Relaxed surfaces of Li3LaN2 (Pmc21)

Miller indices refer to the conventional cell with roughly a = 3.6 Å, b = 5.8 Å, c = 6.6 Å. A slab's termination, or an adsorbate's site, needn't be the most stable one. Unless it was free, the lattice is the bulk crystal's, which may come from another functional.

A (110) slab (8 La, 24 Li and 16 N atoms), relaxed in r2SCAN:
48
Lattice="6.6498 0 0 0 6.8288 0 0 0 27.538" pbc="T T F"
Li 0.115 6.609 7.9
La 1.688 2.914 8.056
Li 4.56 1.59 8.58
Li 2.581 5.661 8.603
N 6.537 1.63 8.726
Li 5.645 3.619 8.813
N 0.625 4.918 8.753
N 3.612 3.938 9.395
N 3.132 0.569 9.476
Li 1.159 0.44 9.811
La 4.878 5.988 10.242
Li 3.319 2.275 10.453
Li 6.387 1.982 10.707
La 1.504 4.668 11.134
Li 2.63 0.516 11.612
Li 4.484 3.665 11.682
N 0.516 0.03 11.89
N 6.379 3.423 12.07
N 3.858 5.861 12.447
N 3.09 2.418 12.49
Li 1.12 2.051 12.57
Li 5.845 5.279 12.937
La 4.939 1.183 13.308
Li 3.393 4.198 13.512
Li 0.068 3.545 14.026
La 1.614 6.561 14.23
Li 2.52 2.465 14.601
N 6.415 5.326 15.048
Li 4.445 5.692 14.968
N 0.533 1.882 15.091
N 3.054 4.32 15.468
N 3.841 0.885 15.648
Li 5.955 0.399 15.926
Li 1.159 4.078 15.856
La 4.829 3.076 16.404
Li 3.062 5.761 16.831
Li 6.644 5.469 17.085
La 1.553 1.755 17.296
Li 4.484 0.474 17.727
N 6.457 0.346 18.062
N 0.287 3.805 18.143
Li 2.32 4.124 18.725
N 3.95 2.826 18.785
N 3.212 6.114 18.812
Li 5.905 2.083 18.935
Li 1.235 6.153 18.958
La 5.013 4.829 19.482
Li 3.439 1.135 19.638

A (011) slab (6 La, 18 Li and 12 N atoms), relaxed in r2SCAN with the first 12 atoms held:
36
Lattice="3.6359 0 0 0 8.8109 0 0 0 28.0217" pbc="T T F"
Li 1.818 3.562 12.183
Li 0 1.029 12.603
N 0 4.924 12.858
Li 1.818 8.608 12.919
N 1.818 1.824 13.104
Li 0 7.053 13.293
Li 0 2.975 13.67
N 1.818 7.453 14.512
La 1.818 5.075 14.579
Li 0 7.839 15.369
La 1.818 1.426 15.45
N 0 3.109 15.839
Li 1.818 0.113 7.836
Li 0 6.784 7.798
Li 0 2.978 8.721
Li 1.818 5.051 8.68
N 1.818 6.973 8.67
N 0 1.047 8.759
Li 0 8.045 9.45
N 1.818 3.764 10.061
La 1.818 1.319 10.252
Li 0 4.08 10.834
La 1.818 6.458 11.098
N 0 8.066 11.55
Li 1.818 7.365 16.508
Li 0 4.783 16.961
N 0 8.743 17.203
Li 1.818 3.582 17.4
N 1.818 5.622 17.457
Li 0 1.996 17.662
Li 0 6.754 17.873
N 1.818 2.388 19.027
La 1.818 8.795 18.954
Li 0 2.615 19.8
La 1.818 5.472 19.799
N 0 6.917 19.832

A (001) slab (8 La, 24 Li and 16 N atoms), relaxed in r2SCAN with the first 20 atoms held:
48
Lattice="5.7804 0 0 0 7.2718 0 0 0 28.9396" pbc="T T F"
Li 1.695 0 12.133
Li 1.695 3.636 12.133
N 0.512 1.818 12.631
N 0.512 5.454 12.631
Li 5.393 0 12.902
Li 5.393 3.636 12.902
N 3.42 0 13.455
N 3.42 3.636 13.455
Li 4.823 1.818 14.039
Li 4.823 5.454 14.039
La 2.022 1.818 14.47
La 2.022 5.454 14.47
Li 4.086 0 15.458
Li 4.086 3.636 15.458
N 5.268 1.818 15.956
N 5.268 5.454 15.956
Li 0.387 0 16.226
Li 0.387 3.636 16.226
N 2.36 0 16.78
N 2.36 3.636 16.78
La 1.635 5.885 8.398
Li 2.811 1.993 8.892
Li 4.21 3.879 8.858
Li 4.595 0.133 8.975
N 5.386 5.503 9.26
N 4.894 2.032 9.441
Li 0.483 3.47 9.516
N 2.381 4.027 9.877
N 2.419 0.027 10.091
Li 0.721 1.297 10.459
Li 0.89 5.471 10.815
La 3.815 5.525 11.214
La 3.763 1.899 11.386
Li 0.962 1.818 17.399
Li 1.01 5.454 17.382
La 3.721 1.818 17.833
La 3.862 5.454 17.936
Li 1.588 3.669 18.84
Li 1.588 7.239 18.841
N 0.328 5.454 19.286
N 0.747 1.818 19.373
Li 5.371 0.203 19.879
Li 5.371 3.434 19.878
N 3.37 3.69 19.926
N 3.37 7.219 19.926
Li 2.017 5.454 20.356
Li 4.444 5.454 20.598
La 2.402 1.819 20.966

A (111) slab (8 La, 24 Li and 16 N atoms), relaxed in r2SCAN with the first 18 atoms held:
48
Lattice="6.8288 0 0 1.9359 7.3275 0 0 0 26.5709" pbc="T T F"
Li 3.115 2.324 11.529
N 4.359 0.718 11.647
Li 5.221 4.655 11.701
N 0.959 1.461 12.002
N 3.491 3.964 12.549
La 2.213 5.971 12.591
Li 2.629 0.518 12.723
N 6.891 4.716 12.886
La 5.637 2.049 13.149
Li 1.523 3.13 13.165
Li 6.327 6.683 13.406
Li 4.735 4.914 13.85
Li 1.179 1.032 14.322
N 4.359 6.752 14.44
Li 3.285 3.362 14.494
N 5.852 0.169 14.795
N 1.556 2.671 15.342
La 7.106 4.678 15.385
Li 1.392 2.379 7.967
Li 6.466 0.275 8.492
Li 5.327 3.676 8.503
N 6.477 2.085 8.899
Li 7.089 5.701 8.897
N 2.763 2.503 9.36
Li 4.589 1.884 9.706
Li 3.407 4.557 9.744
N 5.408 5.317 9.697
La 2.284 0.104 9.862
N 1.892 6.181 9.981
La 7.645 3.41 10.425
Li 6.332 0.732 10.672
Li 6.7 6.274 10.963
Li 2.751 6.522 15.51
N 4.895 3.33 15.813
La 3.68 0.759 15.921
Li 6.475 1.805 15.967
Li 4.518 5.396 16.458
Li 2.856 3.743 16.59
Li 8.034 7.003 16.96
N 2.67 5.624 17.309
Li 1.385 2.242 17.392
N 6.187 5.884 17.555
N 6.525 1.311 18.064
N 3.102 1.612 18.194
La 5.037 3.133 18.195
Li 7.844 5.196 18.256
Li 4.601 0.244 18.623
La 3.45 7.229 18.814
